Relaxed structures: Pm-3m TmIn3(110) on Pnma YScO3(100)

3 cells of TmIn3(110) on 2 of YScO3(100), with [1-11] along [010]; the film is strained by +0.0% and −2.9% in the plane and +1.5% along its normal. The learned potential PET-MAD placed the film on the substrate, for up to three pairs of terminations. DFT then relaxed up to 6 Å on each side of the interface, with the rest of the substrate held and the rest of the film rigid, and the same atoms of each slab alone.

The strained slab of Pm-3m TmIn3(110) alone (36 In and 12 Tm atoms), relaxed in r2SCAN+rVV10:
48
Lattice="0 7.8883 0 -10.8338 0 0 0 0 25.6" pbc="T T F"
In -5.941 2.377 7.023
In -9.552 5.006 7.023
In -2.329 7.636 7.023
Tm -0.524 2.377 7.316
Tm -4.135 5.006 7.316
Tm -7.746 7.636 7.316
In -3.276 2.335 8.663
In -8.605 2.419 8.662
In -6.888 4.964 8.663
In -1.382 5.048 8.662
In -10.499 7.594 8.663
In -4.994 7.678 8.662
In -0.523 2.377 10.389
In -4.134 5.007 10.389
In -7.746 7.636 10.389
Tm -5.94 2.377 10.46
Tm -9.551 5.006 10.46
Tm -2.329 7.636 10.46
In -8.666 2.352 11.987
In -3.213 2.402 11.987
In -6.825 5.032 11.987
In -1.444 4.982 11.987
In -5.055 7.611 11.987
In -10.436 7.661 11.987
In -5.939 2.378 13.647
Tm -0.522 2.378 13.647
In -9.551 5.007 13.647
Tm -4.134 5.007 13.647
Tm -7.745 7.637 13.647
In -2.328 7.637 13.647
In -8.679 2.344 15.347
In -3.202 2.408 15.348
In -6.814 5.037 15.348
In -1.456 4.974 15.347
In -5.067 7.603 15.347
In -10.425 7.666 15.348
Tm -5.942 2.372 16.89
Tm -9.553 5.001 16.89
Tm -2.331 7.63 16.89
In -0.524 2.376 17.151
In -4.136 5.005 17.151
In -7.747 7.635 17.151
In -8.687 2.321 18.628
In -3.198 2.43 18.629
In -1.465 4.951 18.628
In -6.809 5.059 18.629
In -5.076 7.58 18.628
In -10.42 7.689 18.629

The interface (36 In, 84 O, 28 Sc, 12 Tm and 28 Y atoms), relaxed in r2SCAN+rVV10:
188
Lattice="0 7.8883 0 -10.8338 0 0 0 0 46.08" pbc="T T F"
O -7.402 0.138 6.81
O -1.985 0.138 6.81
O -7.402 3.809 6.809
O -1.985 3.809 6.809
O -10.26 1.974 7.256
O -4.843 1.974 7.256
Y -8.038 5.918 7.483
Y -2.621 5.918 7.483
Sc -5.586 0.116 7.666
Sc -0.169 0.116 7.666
Sc -5.587 3.831 7.665
Sc -0.17 3.831 7.665
Y -8.18 1.975 7.82
Y -2.763 1.975 7.82
O -5.923 5.918 7.819
O -0.506 5.918 7.819
O -9.261 4.487 8.765
O -3.844 4.487 8.765
O -9.26 7.346 8.765
O -3.843 7.346 8.765
O -6.433 0.506 9.414
O -1.016 0.506 9.414
O -6.435 3.435 9.412
O -1.018 3.435 9.412
O -8.845 1.973 10.087
O -3.428 1.973 10.087
Y -10.686 5.917 10.081
Y -5.269 5.917 10.081
Sc -8.161 0.02 10.45
Sc -2.744 0.02 10.45
Sc -8.161 3.925 10.45
Sc -2.744 3.925 10.45
O -7.448 5.917 10.697
O -2.031 5.917 10.697
Y -5.531 1.973 10.84
Y -0.114 1.973 10.84
O -9.79 4.484 11.595
O -4.373 4.484 11.595
O -9.788 7.349 11.595
O -4.371 7.349 11.595
O -7.1 0.532 12.206
O -1.683 0.532 12.206
O -7.1 3.413 12.206
O -1.683 3.413 12.206
Y -8.228 5.916 12.944
Y -2.811 5.916 12.944
O -10.132 1.972 12.982
O -4.715 1.972 12.982
Sc -5.417 0 13.308
Sc 0 0 13.308
Sc -5.417 3.944 13.308
Sc 0 3.944 13.308
O -6.119 5.916 13.634
O -0.702 5.916 13.634
Y -8.023 1.972 13.672
Y -2.606 1.972 13.672
O -9.151 4.476 14.41
O -3.734 4.476 14.41
O -9.151 7.357 14.41
O -3.734 7.357 14.41
O -6.442 0.532 15.064
O -1.025 0.532 15.064
O -6.442 3.413 15.064
O -1.025 3.413 15.064
O -8.827 1.972 15.839
O -3.41 1.972 15.839
Y -10.731 5.916 15.802
Y -5.314 5.916 15.802
Sc -8.125 0 16.165
Sc -2.708 0 16.165
Sc -8.125 3.944 16.165
Sc -2.708 3.944 16.165
Y -5.519 1.972 16.529
Y -0.103 1.972 16.529
O -7.423 5.916 16.491
O -2.006 5.916 16.491
O -9.809 4.476 17.267
O -4.392 4.476 17.267
O -9.809 7.357 17.267
O -4.392 7.357 17.267
O -7.1 0.532 17.921
O -1.683 0.532 17.921
O -7.1 3.413 17.921
O -1.683 3.413 17.921
O -10.132 1.972 18.697
O -4.715 1.972 18.697
Y -8.228 5.916 18.659
Y -2.811 5.916 18.659
Sc -5.417 0 19.023
Sc 0 0 19.023
Sc -5.417 3.944 19.023
Sc 0 3.944 19.023
O -6.119 5.916 19.349
O -0.702 5.916 19.349
Y -8.023 1.972 19.387
Y -2.606 1.972 19.387
O -9.151 4.476 20.124
O -3.734 4.476 20.124
O -9.151 7.357 20.124
O -3.734 7.357 20.124
O -6.442 0.519 20.765
O -1.029 0.523 20.766
O -6.46 3.401 20.754
O -1.042 3.407 20.757
Y -10.724 5.924 21.501
Y -5.307 5.936 21.499
O -8.812 1.967 21.579
O -3.394 1.969 21.584
Sc -8.104 0.004 21.881
Sc -2.686 0.007 21.886
Sc -8.117 3.942 21.864
Sc -2.698 3.945 21.868
O -7.427 5.914 22.186
O -2.009 5.916 22.19
Y -5.54 1.972 22.251
Y -0.123 1.971 22.251
O -9.829 4.444 22.933
O -4.41 4.458 22.933
O -9.792 7.356 22.973
O -4.375 7.367 22.981
O -1.603 0.545 23.626
O -7.007 0.564 23.601
O -7.065 3.429 23.623
O -1.654 3.419 23.626
O -10.204 1.966 24.384
O -4.798 1.987 24.401
Y -8.15 5.898 24.359
Y -2.707 5.925 24.373
Sc -10.776 4.013 24.688
Sc -5.357 4.049 24.668
Sc -10.723 7.813 24.729
Sc -5.321 7.817 24.728
Y -8.152 1.985 24.988
Y -2.75 1.996 25
O -6.064 5.937 24.975
O -0.622 5.922 24.981
O -8.969 4.208 25.596
O -3.557 4.249 25.611
O -8.849 7.656 25.578
O -3.451 7.652 25.611
In -6.042 2.033 27.563
In -0.735 2.102 27.58
In -4.21 4.57 27.721
In -9.586 4.662 27.705
In -8.016 7.37 27.662
In -2.549 7.46 27.67
In -8.832 2.059 29.049
In -5.216 7.321 29.032
In -1.575 4.689 29.061
Tm -6.963 4.714 29.395
Tm -10.674 7.296 29.403
Tm -3.434 2.062 29.509
In -0.636 2.107 30.848
In -6.204 2.014 30.86
In -9.706 4.691 30.969
In -4.304 4.694 31.005
In -7.934 7.322 30.951
In -2.521 7.309 30.973
Tm -8.836 2.06 32.538
Tm -1.591 4.689 32.524
Tm -5.23 7.32 32.521
In -3.412 2.059 32.594
In -7.022 4.676 32.565
In -10.629 7.331 32.561
In -6.117 2.063 34.204
In -0.701 2.063 34.204
In -9.729 4.692 34.204
In -4.312 4.692 34.204
In -7.923 7.322 34.204
In -2.506 7.322 34.204
In -8.828 2.062 35.844
Tm -3.408 2.059 35.786
Tm -7.019 4.689 35.786
In -1.606 4.691 35.844
Tm -10.631 7.318 35.786
In -5.217 7.321 35.844
In -0.743 2.025 37.585
In -6.08 2.099 37.587
In -9.691 4.729 37.587
In -4.354 4.654 37.585
In -7.966 7.284 37.585
In -2.468 7.358 37.587
Tm -8.829 2.061 39.02
Tm -1.607 4.691 39.02
Tm -5.218 7.32 39.02
In -3.408 2.061 39.233
In -7.019 4.691 39.233
In -10.63 7.32 39.233

The strained slab of Pm-3m TmIn3(110) alone (36 In and 12 Tm atoms), relaxed in r2SCAN+rVV10:
48
Lattice="0 7.8883 0 -10.8338 0 0 0 0 25.6" pbc="T T F"
In -6.104 2.009 7.009
In -0.697 2.125 7.008
In -9.712 4.636 7.009
In -4.311 4.756 7.009
In -2.491 7.268 7.01
In -7.923 7.387 7.008
In -8.818 2.067 8.531
In -1.595 4.696 8.523
In -5.207 7.327 8.525
Tm -3.401 2.067 8.773
Tm -7.012 4.696 8.773
Tm -10.623 7.325 8.773
In -6.149 2.024 10.287
In -0.651 2.111 10.286
In -9.761 4.653 10.287
In -4.262 4.741 10.286
In -2.539 7.282 10.286
In -7.873 7.37 10.286
In -3.4 2.068 11.922
In -7.011 4.697 11.923
In -10.623 7.327 11.923
Tm -8.817 2.068 11.982
Tm -1.595 4.697 11.981
Tm -5.206 7.327 11.981
In -6.108 2.069 13.599
In -0.691 2.069 13.599
In -9.72 4.699 13.599
In -4.303 4.699 13.599
In -7.914 7.328 13.599
In -2.497 7.328 13.599
In -8.819 2.068 15.239
Tm -3.399 2.066 15.181
Tm -7.01 4.695 15.181
In -1.597 4.698 15.239
Tm -10.621 7.325 15.181
In -5.208 7.327 15.239
In -0.734 2.031 16.98
In -6.07 2.106 16.982
In -9.682 4.735 16.982
In -4.345 4.661 16.98
In -7.956 7.29 16.98
In -2.459 7.365 16.982
Tm -8.82 2.068 18.415
Tm -1.597 4.697 18.415
Tm -5.209 7.327 18.415
In -3.398 2.067 18.628
In -7.009 4.697 18.628
In -10.621 7.326 18.628
